Relaxed crystal structures

Na2Pb5Cl12 (C2/m), relaxed in r2SCAN+rVV10:
{"group": "C2/m", "cell": {"a": 16.034, "b": 7.486, "c": 9.31, "beta": 107.11}, "sites": [["Na", "4g", 0, 0.2378, 0], ["Pb", "2c", 0, 0, 0.5], ["Pb", "4i", 0.3085, 0, 0.6525], ["Pb", "4i", 0.32, 0, 0.1595], ["Cl", "4i", 0.0267, 0, 0.807], ["Cl", "4i", 0.495, 0, 0.784], ["Cl", "8j", 0.1489, 0.2536, 0.5661], ["Cl", "8j", 0.1761, 0.2638, 0.0988]]}

PbICl (Pnma), relaxed in r2SCAN+rVV10:
{"group": "Pnma", "cell": {"a": 8.173, "b": 4.592, "c": 9.632}, "sites": [["Pb", "4c", 0.2075, 0.25, 0.1233], ["Cl", "4c", 0.8599, 0.25, 0.0596], ["I", "4c", 0.4688, 0.25, 0.8304]]}

Na7CuCl8 (Fm-3m), relaxed in r2SCAN+rVV10:
{"group": "Fm-3m", "cell": {"a": 10.984}, "sites": [["Cu", "4a", 0, 0, 0], ["Na", "4b", 0.5, 0.5, 0.5], ["Na", "24d", 0, 0.25, 0.25], ["Cl", "24e", 0.2404, 0, 0], ["Cl", "8c", 0.25, 0.25, 0.25]]}

Na3TlCl4 (Pm-3m), relaxed in r2SCAN+rVV10:
{"group": "Pm-3m", "cell": {"a": 5.899}, "sites": [["Tl", "1a", 0, 0, 0], ["Na", "3c", 0, 0.5, 0.5], ["Cl", "3d", 0.5, 0, 0], ["Cl", "1b", 0.5, 0.5, 0.5]]}

Na7TlCl8 (P4/mmm), relaxed in r2SCAN+rVV10:
{"group": "P4/mmm", "cell": {"a": 8.061, "c": 5.767}, "sites": [["Tl", "1a", 0, 0, 0], ["Na", "2f", 0, 0.5, 0], ["Na", "1c", 0.5, 0.5, 0], ["Na", "4k", 0.2549, 0.2549, 0.5], ["Cl", "4j", 0.2661, 0.2661, 0], ["Cl", "1b", 0, 0, 0.5], ["Cl", "2e", 0, 0.5, 0.5], ["Cl", "1d", 0.5, 0.5, 0.5]]}

Na7TlCl8 (P4/mmm), relaxed in r2SCAN+rVV10:
{"group": "P4/mmm", "cell": {"a": 5.761, "c": 11.381}, "sites": [["Tl", "1a", 0, 0, 0], ["Na", "1c", 0.5, 0.5, 0], ["Na", "4i", 0, 0.5, 0.2544], ["Na", "1b", 0, 0, 0.5], ["Na", "1d", 0.5, 0.5, 0.5], ["Cl", "2f", 0, 0.5, 0], ["Cl", "2g", 0, 0, 0.2684], ["Cl", "2h", 0.5, 0.5, 0.2482], ["Cl", "2e", 0, 0.5, 0.5]]}

TlPb2Cl5 (P21/c), relaxed in r2SCAN+rVV10:
{"group": "P2_1/c", "cell": {"a": 8.916, "b": 7.851, "c": 12.4, "beta": 90.19}, "sites": [["Tl", "4e", 0.5109, 0.0526, 0.1666], ["Pb", "4e", 0.005, 0.0167, 0.1756], ["Pb", "4e", 0.2536, 0.431, 0.9931], ["Cl", "4e", 0.9572, 0.1669, 0.4041], ["Cl", "4e", 0.2212, 0.0389, 0.9989], ["Cl", "4e", 0.5422, 0.1778, 0.4167], ["Cl", "4e", 0.2308, 0.3131, 0.2235], ["Cl", "4e", 0.7763, 0.3443, 0.1886]]}

Na9TlCl10 (Cmmm), relaxed in r2SCAN+rVV10:
{"group": "Cmmm", "cell": {"a": 5.728, "b": 28.263, "c": 5.73}, "sites": [["Tl", "2a", 0, 0, 0], ["Na", "2c", 0.5, 0, 0.5], ["Na", "4i", 0, 0.2038, 0], ["Na", "4i", 0, 0.3982, 0], ["Na", "4j", 0, 0.1026, 0.5], ["Na", "4j", 0, 0.3003, 0.5], ["Cl", "2b", 0.5, 0, 0], ["Cl", "2d", 0, 0, 0.5], ["Cl", "4i", 0, 0.1089, 0], ["Cl", "4i", 0, 0.3001, 0], ["Cl", "4j", 0, 0.2016, 0.5], ["Cl", "4j", 0, 0.4007, 0.5]]}

Na7InCl8 (P4/mmm), relaxed in r2SCAN+rVV10:
{"group": "P4/mmm", "cell": {"a": 8.056, "c": 5.731}, "sites": [["In", "1a", 0, 0, 0], ["Na", "2f", 0, 0.5, 0], ["Na", "1c", 0.5, 0.5, 0], ["Na", "4k", 0.2547, 0.2547, 0.5], ["Cl", "4j", 0.265, 0.265, 0], ["Cl", "1b", 0, 0, 0.5], ["Cl", "2e", 0, 0.5, 0.5], ["Cl", "1d", 0.5, 0.5, 0.5]]}

RbPbCl3 (Pnma), relaxed in r2SCAN+rVV10:
{"group": "Pnma", "cell": {"a": 8.037, "b": 10.884, "c": 7.415}, "sites": [["Rb", "4c", 0.0829, 0.25, 0.9695], ["Pb", "4b", 0, 0, 0.5], ["Cl", "4c", 0.4683, 0.25, 0.1104], ["Cl", "8d", 0.3062, 0.0549, 0.6843]]}

Na7TlCl8 (R-3m), relaxed in r2SCAN+rVV10:
{"group": "R-3m", "cell": {"a": 3.969, "c": 79.867}, "sites": [["Tl", "3a", 0, 0, 0], ["Na", "3b", 0, 0, 0.5], ["Na", "6c", 0, 0, 0.1267], ["Na", "6c", 0, 0, 0.2466], ["Na", "6c", 0, 0, 0.3801], ["Cl", "6c", 0, 0, 0.0668], ["Cl", "6c", 0, 0, 0.1867], ["Cl", "6c", 0, 0, 0.3063], ["Cl", "6c", 0, 0, 0.44]]}

Na7TlCl8 (Fm-3m), relaxed in r2SCAN+rVV10:
{"group": "Fm-3m", "cell": {"a": 11.415}, "sites": [["Tl", "4a", 0, 0, 0], ["Na", "4b", 0.5, 0.5, 0.5], ["Na", "24d", 0, 0.25, 0.25], ["Cl", "24e", 0.2641, 0, 0], ["Cl", "8c", 0.25, 0.25, 0.25]]}
